Relaxed surfaces of TmZrGa4 (C2/m)

Miller indices refer to the conventional cell with roughly a = 9.0 Å, b = 6.7 Å, c = 14.6 Å, beta = 96.2°. A slab's termination, or an adsorbate's site, needn't be the most stable one. Unless it was free, the lattice is the bulk crystal's, which may come from another functional.

A (100) slab with N added as an adsorbate (32 Ga, 1 N, 8 Tm and 8 Zr atoms), relaxed in RPBE with the first 24 atoms held:
49
Lattice="6.8311 0 0 0 14.9038 0 0 0 23.1725" pbc="T T F"
Ga 2.019 1.92 6.749
Ga 4.812 1.92 6.749
Ga 2.02 4.57 6.746
Ga 4.811 4.57 6.746
Tm 3.416 7.315 6.661
Ga 1.396 12.169 6.825
Ga 5.435 12.169 6.825
Zr 0 14.722 6.799
Ga 1.343 9.542 6.927
Ga 5.488 9.542 6.927
Tm 0 6.875 7.306
Zr 3.416 14.372 7.528
Zr 0 3.455 8.663
Tm 3.416 11.007 8.813
Ga 1.35 0.76 9.062
Ga 5.481 0.76 9.062
Ga 2.02 5.632 9.201
Ga 4.811 5.632 9.201
Ga 2.02 8.244 9.194
Ga 4.811 8.244 9.194
Ga 1.35 13.116 9.334
Ga 5.481 13.116 9.334
Tm 3.416 2.869 9.582
Zr 0 10.422 9.732
Zr 3.417 14.402 11.073
Tm 6.818 6.918 11.215
Ga 1.369 4.212 11.441
Ga 5.442 4.189 11.4
Ga 1.383 1.592 11.485
Ga 5.435 1.567 11.5
Ga 1.991 9.2 11.547
Ga 2.026 11.79 11.49
Ga 4.842 11.817 11.518
Ga 4.852 9.211 11.571
Tm 3.404 6.472 11.899
Zr 0.016 13.912 12.148
Zr 3.424 2.932 13.166
Tm 0.058 10.465 13.608
Ga 4.725 0.441 13.833
Ga 2.072 0.495 13.812
Ga 5.368 5.202 13.927
Ga 1.251 7.721 13.875
Ga 5.307 7.889 13.902
Ga 2.122 12.852 13.858
Tm 6.806 2.574 13.979
Ga 1.519 5.114 14.035
Zr 3.342 10.093 13.992
Ga 4.811 12.758 14.014
N 1.673 9.455 14.751

A (100) slab with N added as an adsorbate (32 Ga, 1 N, 8 Tm and 8 Zr atoms), relaxed in RPBE with the first 24 atoms held:
49
Lattice="6.8311 0 0 0 14.9038 0 0 0 23.1725" pbc="T T F"
Tm 0 2.563 6.698
Ga 1.416 5.202 6.83
Ga 5.415 5.202 6.83
Ga 1.442 7.889 6.767
Ga 5.389 7.889 6.767
Zr 3.416 10.076 6.784
Ga 2.051 12.715 6.758
Ga 4.78 12.715 6.758
Ga 2.08 0.407 6.916
Ga 4.751 0.407 6.916
Tm 0 10.496 7.287
Zr 3.416 2.918 7.542
Zr 0 13.819 8.677
Tm 3.416 6.393 8.836
Ga 2.049 9.196 9.08
Ga 4.782 9.196 9.08
Ga 1.374 1.592 9.189
Ga 5.457 1.592 9.189
Ga 2.041 11.771 9.22
Ga 4.79 11.771 9.22
Ga 1.366 4.167 9.329
Ga 5.465 4.167 9.329
Tm 0 6.971 9.573
Zr 3.416 14.448 9.732
Zr 0.018 10.469 11.033
Tm 3.395 2.922 11.233
Ga 1.375 13.075 11.429
Ga 5.469 13.093 11.406
Ga 5.448 0.763 11.547
Ga 1.992 5.603 11.504
Ga 4.824 5.574 11.549
Ga 4.836 8.228 11.495
Ga 1.988 8.251 11.508
Ga 1.407 0.741 11.585
Tm 3.438 10.911 11.945
Zr 6.825 3.382 12.073
Tm 0.008 6.853 13.418
Zr 3.525 14.406 13.367
Ga 4.707 2.129 13.848
Ga 1.321 9.532 13.815
Ga 5.478 9.452 13.816
Ga 5.587 11.997 13.771
Ga 1.869 1.927 13.936
Ga 1.495 12.151 13.932
Ga 2.003 4.579 13.972
Tm 3.399 7.313 14.032
Zr 6.708 14.708 13.968
Ga 4.85 4.691 14.122
N 4.923 0.302 14.684

A (11-1) slab with N added as an adsorbate (32 Ga, 1 N, 8 Tm and 8 Zr atoms), relaxed in RPBE with the first 28 atoms held:
49
Lattice="5.705 0 0 0.2738 15.469 0 0 0 24.7476" pbc="T T F"
Ga 2.573 2.207 6.568
Ga 4.107 6.115 6.56
Ga 5.618 10.17 6.641
Ga 1.331 14.001 6.648
Ga 4.537 3.667 7.231
Ga 1.966 11.591 7.207
Ga 3.465 15.33 7.248
Ga 0.292 7.657 7.281
Tm 1.613 4.837 7.423
Tm 3.123 8.77 7.37
Zr 0.221 1.052 7.634
Zr 4.693 12.705 7.613
Zr 3.016 2.124 9.511
Ga 0.137 3.229 9.503
Zr 4.569 5.905 9.52
Ga 1.72 7.014 9.492
Tm 0.473 9.849 9.548
Ga 3.298 11.001 9.578
Tm 1.937 13.765 9.566
Ga 4.733 14.942 9.598
Ga 2.02 4.666 10.498
Ga 3.498 8.584 10.502
Ga 0.607 0.938 10.586
Ga 5.068 12.579 10.597
Ga 2.826 0.076 11.749
Ga 4.239 3.804 11.662
Ga 5.756 7.632 11.651
Ga 1.621 11.627 11.745
Ga 0.386 5.271 12.627
Ga 3.537 13.153 12.626
Tm 3.188 6.446 12.677
Ga 1.797 9.214 12.675
Tm 4.637 10.374 12.739
Ga 4.727 1.514 12.792
Zr 1.832 2.612 12.755
Zr 0.618 14.271 12.977
Zr 4.57 3.772 14.596
Zr 0.404 7.507 14.627
N 1.804 13.795 14.573
Tm 3.382 15.3 14.837
Tm 1.94 11.627 14.886
Ga 1.611 4.885 14.99
Ga 3.129 8.645 14.977
Ga 4.752 12.495 15.024
Ga 0.132 1.239 15.226
Ga 3.721 6.251 15.631
Ga 2.257 2.547 15.71
Ga 5.225 9.994 15.675
Ga 0.522 14.281 16.282

A (11-1) slab with N added as an adsorbate (32 Ga, 1 N, 8 Tm and 8 Zr atoms), relaxed in RPBE with the first 28 atoms held:
49
Lattice="5.705 0 0 0.2738 15.469 0 0 0 24.7476" pbc="T T F"
Ga 2.573 2.207 6.568
Ga 4.107 6.115 6.56
Ga 5.618 10.17 6.641
Ga 1.331 14.001 6.648
Ga 4.537 3.667 7.231
Ga 1.966 11.591 7.207
Ga 3.465 15.33 7.248
Ga 0.292 7.657 7.281
Tm 1.613 4.837 7.423
Tm 3.123 8.77 7.37
Zr 0.221 1.052 7.634
Zr 4.693 12.705 7.613
Zr 3.016 2.124 9.511
Ga 0.137 3.229 9.503
Zr 4.569 5.905 9.52
Ga 1.72 7.014 9.492
Tm 0.473 9.849 9.548
Ga 3.298 11.001 9.578
Tm 1.937 13.765 9.566
Ga 4.733 14.942 9.598
Ga 2.02 4.666 10.498
Ga 3.498 8.584 10.502
Ga 0.607 0.938 10.586
Ga 5.068 12.579 10.597
Ga 2.826 0.076 11.749
Ga 4.239 3.804 11.662
Ga 5.756 7.632 11.651
Ga 1.621 11.627 11.745
Ga 4.787 1.477 12.565
Ga 1.837 9.209 12.64
Ga 0.406 5.28 12.673
Tm 3.205 6.442 12.711
Tm 4.656 10.353 12.701
Ga 3.384 13.199 12.779
Zr 0.565 14.302 12.756
Zr 1.859 2.613 12.988
Zr 4.589 3.613 14.611
Zr 0.38 7.6 14.61
N 3.059 2.225 14.719
Ga 0.281 0.892 14.835
Tm 3.153 0.016 14.853
Tm 1.973 11.439 14.868
Ga 4.855 12.563 14.901
Ga 3.129 8.601 15.039
Ga 1.578 5.02 15.064
Ga 5.139 10.078 15.633
Ga 3.826 6.192 15.676
Ga 0.983 14.06 15.866
Ga 1.58 2.699 16.25

A (11-1) slab (32 Ga, 8 Tm and 8 Zr atoms), relaxed in RPBE with the first 28 atoms held:
48
Lattice="5.705 0 0 0.2738 15.469 0 0 0 24.7476" pbc="T T F"
Ga 2.573 2.207 6.568
Ga 4.107 6.115 6.56
Ga 5.618 10.17 6.641
Ga 1.331 14.001 6.648
Ga 4.537 3.667 7.231
Ga 1.966 11.591 7.207
Ga 3.465 15.33 7.248
Ga 0.292 7.657 7.281
Tm 1.613 4.837 7.423
Tm 3.123 8.77 7.37
Zr 0.221 1.052 7.634
Zr 4.693 12.705 7.613
Zr 3.016 2.124 9.511
Ga 0.137 3.229 9.503
Zr 4.569 5.905 9.52
Ga 1.72 7.014 9.492
Tm 0.473 9.849 9.548
Ga 3.298 11.001 9.578
Tm 1.937 13.765 9.566
Ga 4.733 14.942 9.598
Ga 2.02 4.666 10.498
Ga 3.498 8.584 10.502
Ga 0.607 0.938 10.586
Ga 5.068 12.579 10.597
Ga 2.826 0.076 11.749
Ga 4.239 3.804 11.662
Ga 5.756 7.632 11.651
Ga 1.621 11.627 11.745
Ga 0.391 5.268 12.645
Ga 4.714 1.512 12.746
Zr 1.831 2.618 12.74
Tm 3.186 6.448 12.68
Ga 1.817 9.211 12.675
Tm 4.642 10.36 12.702
Zr 0.561 14.305 12.728
Ga 3.408 13.196 12.752
Zr 4.625 3.697 14.61
Zr 0.429 7.494 14.638
Tm 3.511 15.36 14.822
Tm 1.997 11.454 14.873
Ga 0.306 1.087 15.03
Ga 1.658 4.87 14.994
Ga 3.153 8.627 15.041
Ga 4.822 12.551 14.975
Ga 3.779 6.214 15.598
Ga 5.224 10.03 15.608
Ga 2.301 2.521 15.687
Ga 1.007 14.1 15.675
